Relaxed structures from a DFT study of gaseous ClO3F; name: fluorotrioxochlorine

They can include metastable forms and fragments. An ion may have rearranged or come apart. Learned potentials proposed many of the starting structures.

The neutral form of ClO3F (1 Cl, 1 F and 3 O atoms, singlet), relaxed in ωB97X-D3(BJ):
5
pbc="F F F"
Cl 0.131 -0.015 -0.052
O 0.324 -1.4 0.009
O 0.001 0.521 -1.339
O 0.897 0.742 0.843
F -1.353 0.151 0.54

The cation of ClO3F (1 Cl, 1 F and 3 O atoms, charge +1, doublet), relaxed in ωB97X-D3(BJ):
5
pbc="F F F"
Cl 0.1 -0.045 0.045
O 0.303 -1.405 -0.061
O 0.04 0.526 -1.341
O 0.895 0.78 0.813
F -1.338 0.144 0.545

The anion of ClO3F (1 Cl, 1 F and 3 O atoms, charge -1, doublet), relaxed in ωB97X-D3(BJ):
5
pbc="F F F"
Cl 0.143 -0.013 -0.058
O 0.511 -1.422 -0.058
O 0.138 0.511 -1.417
O 1.056 0.752 0.779
F -1.847 0.171 0.754
